Relaxed structures: F-43m AlSb(110) on Imma Zn2SnO4(100) [spinel (110)]

2 cells of AlSb(110) on 1 of Zn2SnO4(100), with [001] along [010]; the film is strained by +1.1% and −0.7% in the plane and −0.3% along its normal. The learned potential PET-MAD placed the film on the substrate, for up to three pairs of terminations. DFT then relaxed up to 6 Å on each side of the interface, with the rest of the substrate held and the rest of the film rigid, and the same atoms of each slab alone.

The interface (22 Al, 64 O, 22 Sb, 16 Sn and 32 Zn atoms), relaxed in r2SCAN+rVV10:
156
Lattice="6.236 0 0 0 8.6596 0 0 0 61.44" pbc="T T F"
O 6.038 6.796 6.737
O 0.669 1.798 6.931
Sn 0.138 8.655 7.37
Zn 0.736 5.498 7.526
O 4.754 8.602 8.529
Zn 1.648 1.905 8.612
O 1.656 8.512 8.633
O 1.516 4.312 8.654
O 4.718 4.628 8.721
Zn 4.628 6.718 8.822
Zn 4.685 1.179 10.031
O 3.034 2.311 9.964
Sn 3.134 4.346 10.017
O 0.119 2.265 10.084
Sn 6.201 4.283 10.136
O 6.176 6.345 10.167
O 3.19 6.373 10.167
Zn 1.556 7.447 10.194
O 1.583 4.298 11.466
O 4.642 4.304 11.509
Zn 1.571 2.182 11.598
Zn 4.68 6.451 11.645
O 1.563 0.047 11.732
O 4.673 8.648 11.701
Sn 0 0 13.099
Sn 3.118 0 13.099
O 0.106 2.038 13.099
O 3.013 2.038 13.099
Zn 4.677 3.108 13.099
Zn 1.559 5.552 13.099
O 3.224 6.622 13.099
O 6.13 6.622 13.099
O 1.559 0.006 14.498
O 4.677 8.654 14.498
Zn 1.559 2.165 14.595
Zn 4.677 6.495 14.595
O 1.559 4.324 14.692
O 4.677 4.335 14.692
Zn 4.677 1.222 16.091
O 0.106 2.292 16.091
O 3.013 2.292 16.091
Sn 0 4.33 16.091
Sn 3.118 4.33 16.091
O 3.224 6.368 16.091
O 6.13 6.368 16.091
Zn 1.559 7.438 16.091
O 1.559 4.324 17.49
O 4.677 4.335 17.49
Zn 1.559 2.165 17.587
Zn 4.677 6.495 17.587
O 1.559 0.006 17.684
O 4.677 8.654 17.684
Sn 0 0 19.083
Sn 3.118 0 19.083
O 0.106 2.038 19.083
O 3.013 2.038 19.083
Zn 4.677 3.108 19.083
Zn 1.559 5.552 19.083
O 3.224 6.622 19.083
O 6.13 6.622 19.083
O 1.559 0.006 20.482
O 4.677 8.654 20.482
Zn 1.559 2.165 20.579
Zn 4.677 6.495 20.579
O 1.559 4.324 20.676
O 4.677 4.335 20.676
Zn 4.677 1.222 22.075
O 0.106 2.292 22.075
O 3.013 2.292 22.075
Sn 0 4.33 22.075
Sn 3.118 4.33 22.075
O 3.224 6.368 22.075
O 6.13 6.368 22.075
Zn 1.559 7.438 22.075
O 1.559 4.324 23.474
O 4.677 4.335 23.474
Zn 1.559 2.165 23.571
Zn 4.677 6.495 23.571
O 1.559 0.006 23.668
O 4.677 8.654 23.668
Sn 0 0 25.067
Sn 3.118 0 25.067
O 0.106 2.038 25.067
O 3.013 2.038 25.067
Zn 4.677 3.108 25.067
Zn 1.559 5.552 25.067
O 3.224 6.622 25.067
O 6.13 6.622 25.067
O 4.681 8.611 26.441
O 1.556 0.035 26.475
Zn 1.558 2.192 26.533
Zn 4.691 6.45 26.505
O 1.534 4.313 26.64
O 4.699 4.366 26.689
Zn 4.684 1.172 28.011
O 3.094 2.315 28.002
Sn 3.079 4.356 28.042
O 3.18 6.392 28.021
O 0.058 2.288 28.077
Sn 0.015 4.334 28.113
O 6.231 6.378 28.102
Zn 1.596 7.593 28.229
Zn 4.683 6.693 29.287
Zn 1.592 2.041 29.379
O 1.569 4.105 29.426
O 4.61 4.538 29.469
O 4.781 8.582 29.517
O 1.884 0.197 29.719
Sn 3.478 0.162 30.987
Zn 4.28 3.643 31.174
O 2.863 2.233 31.394
O 2.907 6.959 31.497
Al 1.547 6.712 32.553
Sb 6.05 0.199 32.676
Al 1.592 2.332 32.694
Sb 6.217 4.463 32.689
Al 4.623 0.108 34.944
Sb 3.069 2.289 34.935
Al 4.646 4.482 34.893
Sb 2.998 6.62 34.874
Sb 6.18 0.121 37.108
Al 1.485 2.305 37.093
Sb 6.157 4.469 37.098
Al 1.508 6.616 37.087
Al 4.607 0.129 39.267
Sb 3.048 2.294 39.267
Al 4.607 4.459 39.267
Sb 3.048 6.624 39.267
Sb 6.166 0.129 41.441
Al 1.489 2.294 41.441
Sb 6.166 4.459 41.441
Al 1.489 6.624 41.441
Al 4.607 0.129 43.615
Sb 3.048 2.294 43.615
Al 4.607 4.459 43.615
Sb 3.048 6.624 43.615
Sb 6.166 0.129 45.789
Al 1.489 2.294 45.789
Sb 6.166 4.459 45.789
Al 1.489 6.624 45.789
Al 4.607 0.129 47.963
Sb 3.048 2.294 47.963
Al 4.607 4.459 47.963
Sb 3.048 6.624 47.963
Al 1.475 2.304 50.118
Al 1.475 6.633 50.118
Sb 6.14 0.139 50.155
Sb 6.14 4.469 50.155
Sb 3.073 2.31 52.271
Sb 3.073 6.64 52.271
Al 4.641 0.146 52.401
Al 4.641 4.476 52.401
Al 1.015 2.311 53.913
Al 1.015 6.641 53.913
Sb 5.984 0.145 54.715
Sb 5.984 4.475 54.715

The strained slab of F-43m AlSb(110) alone (22 Al and 22 Sb atoms), relaxed in r2SCAN+rVV10:
44
Lattice="6.236 0 0 0 8.6596 0 0 0 35.84" pbc="T T F"
Sb 5.992 0.126 6.804
Sb 5.992 4.455 6.804
Al 1.033 2.291 7.606
Al 1.033 6.62 7.606
Al 4.661 0.126 9.135
Al 4.661 4.456 9.135
Sb 3.09 2.291 9.253
Sb 3.09 6.621 9.253
Sb 6.16 0.125 11.376
Al 1.497 2.29 11.417
Sb 6.16 4.455 11.376
Al 1.497 6.62 11.417
Al 4.623 0.124 13.57
Sb 3.064 2.288 13.57
Al 4.623 4.453 13.57
Sb 3.064 6.618 13.57
Sb 6.182 0.124 15.744
Al 1.505 2.288 15.744
Sb 6.182 4.453 15.744
Al 1.505 6.618 15.744
Al 4.623 0.124 17.918
Sb 3.064 2.288 17.918
Al 4.623 4.453 17.918
Sb 3.064 6.618 17.918
Sb 6.182 0.124 20.092
Al 1.505 2.288 20.092
Sb 6.182 4.453 20.092
Al 1.505 6.618 20.092
Al 4.623 0.124 22.266
Sb 3.064 2.288 22.266
Al 4.623 4.453 22.266
Sb 3.064 6.618 22.266
Al 1.492 2.298 24.421
Al 1.492 6.628 24.421
Sb 6.156 0.133 24.458
Sb 6.156 4.463 24.458
Sb 3.09 2.304 26.573
Sb 3.09 6.634 26.573
Al 4.657 0.14 26.704
Al 4.657 4.47 26.704
Al 1.031 2.306 28.215
Al 1.031 6.636 28.215
Sb 6.001 0.14 29.018
Sb 6.001 4.47 29.018

The interface (22 Al, 64 O, 22 Sb, 16 Sn and 32 Zn atoms), relaxed in r2SCAN+rVV10:
156
Lattice="6.236 0 0 0 8.6596 0 0 0 61.44" pbc="T T F"
O 4.678 8.449 6.838
O 1.559 8.485 6.881
Zn 4.679 6.546 7.043
Sn 0.044 0.073 8.116
Sn 3.076 0.074 8.114
O 0.079 2.069 8.348
O 3.04 2.07 8.347
O 3.232 6.504 8.261
O 6.124 6.5 8.261
Zn 1.561 5.753 8.629
Zn 4.679 2.835 8.707
O 1.56 8.603 9.635
O 4.678 8.624 9.592
Zn 1.561 2.143 9.702
O 1.56 4.321 9.919
O 4.676 4.372 9.919
Zn 4.676 6.604 9.864
Zn 4.676 1.171 11.231
O 0.1 2.283 11.294
O 3.015 2.283 11.294
Sn 3.12 4.318 11.312
Sn 6.234 4.318 11.311
O 3.209 6.367 11.296
O 6.143 6.367 11.295
Zn 1.559 7.493 11.266
O 1.559 4.324 12.694
O 4.677 4.335 12.694
Zn 1.559 2.165 12.791
Zn 4.677 6.495 12.791
O 1.559 0.006 12.888
O 4.677 8.654 12.888
Sn 0 0 14.287
Sn 3.118 0 14.287
O 0.106 2.038 14.287
O 3.013 2.038 14.287
Zn 4.677 3.108 14.287
Zn 1.559 5.552 14.287
O 3.224 6.622 14.287
O 6.13 6.622 14.287
O 1.559 0.006 15.686
O 4.677 8.654 15.686
Zn 1.559 2.165 15.783
Zn 4.677 6.495 15.783
O 1.559 4.324 15.88
O 4.677 4.335 15.88
Zn 4.677 1.222 17.279
O 0.106 2.292 17.279
O 3.013 2.292 17.279
Sn 0 4.33 17.279
Sn 3.118 4.33 17.279
O 3.224 6.368 17.279
O 6.13 6.368 17.279
Zn 1.559 7.438 17.279
O 1.559 4.324 18.678
O 4.677 4.335 18.678
Zn 1.559 2.165 18.775
Zn 4.677 6.495 18.775
O 1.559 0.006 18.872
O 4.677 8.654 18.872
Sn 0 0 20.271
Sn 3.118 0 20.271
O 0.106 2.038 20.271
O 3.013 2.038 20.271
Zn 4.677 3.108 20.271
Zn 1.559 5.552 20.271
O 3.224 6.622 20.271
O 6.13 6.622 20.271
O 1.559 0.006 21.671
O 4.677 8.654 21.671
Zn 1.559 2.165 21.768
Zn 4.677 6.495 21.768
O 1.559 4.324 21.864
O 4.677 4.335 21.864
Zn 4.677 1.222 23.264
O 0.106 2.292 23.264
O 3.013 2.292 23.264
Sn 0 4.33 23.264
Sn 3.118 4.33 23.264
O 3.224 6.368 23.264
O 6.13 6.368 23.264
Zn 1.559 7.438 23.264
O 1.559 4.324 24.663
O 4.677 4.335 24.663
Zn 1.559 2.165 24.76
Zn 4.677 6.495 24.76
O 1.559 0.006 24.857
O 4.677 8.654 24.857
O 0.095 2.029 26.245
O 6.131 6.622 26.246
Sn 0.003 8.649 26.242
Sn 3.116 8.648 26.237
O 3.028 2.027 26.269
Zn 4.679 3.137 26.253
Zn 1.561 5.526 26.28
O 3.229 6.621 26.264
O 1.563 0.023 27.646
O 4.676 0.009 27.64
Zn 1.576 2.225 27.718
O 1.598 4.289 27.847
Zn 4.659 6.522 27.849
O 4.658 4.226 27.944
Zn 4.681 1.48 28.901
Zn 1.564 7.204 28.954
O 6.155 6.34 29.13
O 0.134 2.262 29.213
O 3.212 6.37 29.215
Sn 0.024 4.354 29.28
O 3.007 2.237 29.351
Sn 3.133 4.378 29.369
O 1.563 4.182 30.603
Zn 1.566 2.106 30.698
O 4.712 4.25 30.727
Al 5.206 4.424 32.432
Sb 0.601 6.556 32.362
Sb 0.281 2.083 32.852
Al 5.361 8.446 33.272
Sb 3.537 4.385 34.62
Al 1.816 6.438 34.733
Al 1.991 2.229 34.861
Sb 3.367 8.608 34.927
Al 4.991 4.332 36.907
Sb 0.363 2.189 36.984
Sb 0.362 6.455 36.974
Al 5.073 8.643 37.001
Al 1.923 2.159 39.138
Sb 3.482 4.323 39.138
Al 1.923 6.488 39.138
Sb 3.482 8.653 39.138
Sb 0.364 2.159 41.312
Al 5.041 4.323 41.312
Sb 0.364 6.488 41.312
Al 5.041 8.653 41.312
Al 1.923 2.159 43.487
Sb 3.482 4.323 43.487
Al 1.923 6.488 43.487
Sb 3.482 8.653 43.487
Sb 0.364 2.159 45.66
Al 5.041 4.323 45.66
Sb 0.364 6.488 45.66
Al 5.041 8.653 45.66
Al 1.923 2.159 47.835
Sb 3.482 4.323 47.835
Al 1.923 6.488 47.835
Sb 3.482 8.653 47.835
Al 5.055 0.003 49.989
Sb 0.39 2.168 50.026
Al 5.055 4.333 49.989
Sb 0.39 6.498 50.026
Sb 3.457 0.01 52.142
Sb 3.457 4.34 52.142
Al 1.889 2.175 52.273
Al 1.889 6.505 52.273
Al 5.515 0.011 53.784
Al 5.515 4.341 53.784
Sb 0.546 2.175 54.587
Sb 0.546 6.505 54.587
